Relaxed point defects in Li2Cu2SiSeTe3 (Pmn21)

Each is one defect in a periodic cell, named by the atoms that it adds and removes. Nearby atoms may have rearranged, and its site needn't be the most stable one. Unless it was free, the lattice is the bulk crystal's, which may come from another functional.

One interstitial H atom (Cu12HLi12Se6Si6Te18, charge +1), relaxed in r2SCAN:
55
Lattice="0 7.2093 -6.9369 8.3554 0 -6.9369 -8.3554 -7.2093 -6.9369" pbc="T T T"
Se 0.046 -1.087 -18.115
Si 0.051 1.118 -17.51
Li 4.186 3.516 -16.256
Te 0.061 -5.717 -14.864
Te 0.119 1.343 -14.888
Te -2.133 -2.386 -14.783
Te 2.165 -2.361 -14.792
Te 6.233 4.777 -14.764
H 0.53 -0.286 -14.621
Se -4.139 1.048 -14.61
Se 4.245 1.023 -14.627
Si -4.224 -1.183 -13.971
Cu -2.189 -4.88 -13.918
Cu -2.139 2.252 -13.885
Cu 2.317 2.335 -13.906
Li 0.066 -3.248 -12.894
Li -1.743 -0.261 -12.755
Li 0.121 3.775 -12.623
Te -4.149 -1.473 -11.441
Te 4.201 -1.499 -11.41
Te 4.201 5.747 -11.398
Te -1.967 -4.76 -11.313
Te 2.089 -4.799 -11.327
Te -1.971 2.4 -11.28
Te 2.132 2.369 -11.287
Te 6.365 2.412 -11.294
Se 0.076 -1.013 -11.143
Cu 1.972 4.863 -10.46
Cu -6.381 -2.352 -10.445
Cu -1.877 -2.263 -10.433
Cu 1.976 -2.345 -10.423
Si 0.083 1.166 -10.394
Cu 6.436 4.899 -10.441
Li -4.054 -6.338 -10.248
Li 4.315 0.823 -10.218
Li -4.153 0.852 -10.236
Li -4.171 -3.681 -9.356
Li 4.183 3.516 -9.346
Te 0.058 1.461 -7.903
Te 2.095 4.792 -7.853
Te -2.076 -2.474 -7.836
Te 2.138 -2.4 -7.817
Se 4.214 1.042 -7.677
Cu -6.071 -4.822 -7.007
Si -4.135 -1.184 -6.976
Si 4.207 -1.155 -6.965
Cu -2.188 2.304 -6.951
Cu 2.29 2.328 -6.965
Li -0.016 -0.863 -6.755
Li -0.04 6.351 -6.801
Li 0.057 3.659 -5.884
Te 2.113 2.382 -4.359
Se 0.045 -1.045 -4.206
Cu -1.917 -2.251 -3.473
Si 0.051 1.165 -3.492

One interstitial H atom (Cu12HLi12Se6Si6Te18, charge -1), loosely relaxed in r2SCAN:
55
Lattice="0 7.2093 -6.9369 8.3554 0 -6.9369 -8.3554 -7.2093 -6.9369" pbc="T T T"
Se -0.03 -1.063 -18.064
Si -0.006 1.146 -17.353
Li 4.218 3.507 -16.411
Te -0.026 1.497 -14.854
Te -0.016 -5.73 -14.841
Te -2.174 -2.397 -14.762
Te 6.167 4.827 -14.758
Te 2.107 -2.37 -14.723
Se -4.181 1.067 -14.594
Se 4.128 1.064 -14.624
Cu 2.21 2.406 -13.955
Cu -2.233 -4.861 -13.863
Si -4.201 -1.132 -13.886
Li -0.081 -0.834 -13.692
Cu -2.258 2.308 -13.74
Li 0.061 -3.501 -12.714
Li -0.107 3.683 -12.734
Te -4.215 -1.485 -11.38
Te 4.174 -1.444 -11.383
Te 2.086 2.595 -11.368
Te 4.167 5.832 -11.414
Te 2.1 -4.94 -11.297
Te -2.044 -4.792 -11.272
Te 6.233 2.393 -11.257
Se -0.018 -1.163 -11.197
Te -1.907 2.322 -11.193
Cu 1.92 -2.466 -10.559
Cu -6.448 -2.305 -10.387
Cu -1.981 -2.314 -10.373
Cu 6.369 4.887 -10.436
Cu 1.947 5.023 -10.398
Li -4.178 -6.302 -10.199
Li -3.941 0.829 -10.22
Li 3.836 0.84 -10.151
Si 0.612 0.872 -10.188
H 1.867 0.193 -9.608
Li 4.12 3.558 -9.419
Li -4.217 -3.652 -9.299
Te 2.113 -2.356 -7.887
Te -2.166 -2.412 -7.785
Te -0.066 1.524 -7.816
Te 2.106 4.841 -7.801
Se 4.133 1.135 -7.634
Cu -6.129 -4.867 -6.974
Si 4.139 -1.091 -6.994
Si -4.188 -1.122 -6.94
Cu -2.332 2.36 -6.934
Cu 2.163 2.36 -6.893
Li 0.007 -0.84 -6.735
Li -0.067 6.351 -6.749
Li -0.083 3.684 -5.809
Te 2.016 2.429 -4.292
Se -0.025 -1.017 -4.183
Cu -1.936 -2.395 -3.516
Si -0.053 1.18 -3.48

One interstitial H atom (Cu12HLi12Se6Si6Te18, atomic moments summing to 0.6 μB), loosely relaxed in r2SCAN:
55
Lattice="0 7.2093 -6.9369 8.3554 0 -6.9369 -8.3554 -7.2093 -6.9369" pbc="T T T"
Se 0.049 -1.079 -18.118
Si 0.045 1.123 -17.465
Li 4.179 3.546 -16.201
Te 0.061 -5.749 -14.871
Te 0.144 1.277 -14.857
Te -2.101 -2.385 -14.781
Te 2.077 -2.362 -14.795
Te 6.268 4.821 -14.755
H 0.848 -0.344 -14.736
Se -4.153 1.052 -14.6
Se 4.193 1.145 -14.647
Si -4.217 -1.193 -13.958
Cu -2.183 -4.881 -13.927
Cu -2.137 2.216 -13.877
Cu 2.283 2.426 -13.914
Li 0.055 -3.264 -12.893
Li -1.713 -0.28 -12.774
Li 0.092 3.759 -12.69
Te -4.136 -1.477 -11.417
Te 4.188 -1.516 -11.42
Te 4.202 5.755 -11.392
Te -1.981 -4.789 -11.322
Te 2.072 -4.798 -11.319
Te -1.975 2.396 -11.279
Te 2.119 2.376 -11.29
Te 6.354 2.407 -11.297
Se 0.082 -1.014 -11.148
Cu 1.969 4.858 -10.459
Cu -6.393 -2.362 -10.434
Cu -1.846 -2.306 -10.423
Cu 1.977 -2.344 -10.407
Si 0.073 1.163 -10.392
Cu 6.444 4.897 -10.441
Li -4.073 -6.327 -10.233
Li 4.295 0.802 -10.228
Li -4.167 0.873 -10.227
Li -4.174 -3.647 -9.291
Li 4.195 3.516 -9.328
Te 0.031 1.452 -7.897
Te 2.085 4.784 -7.851
Te -1.973 -2.583 -7.844
Te 2.087 -2.332 -7.807
Se 4.209 1.059 -7.684
Cu -6.077 -4.817 -6.996
Si -4.125 -1.151 -7.035
Si 4.202 -1.147 -6.971
Cu 2.271 2.322 -6.971
Cu -2.213 2.353 -6.964
Li -0.018 6.346 -6.782
Li -0.077 -0.871 -6.75
Li 0.042 3.661 -5.89
Te 2.103 2.377 -4.364
Se 0.037 -1.054 -4.212
Cu -1.934 -2.254 -3.471
Si 0.042 1.151 -3.499
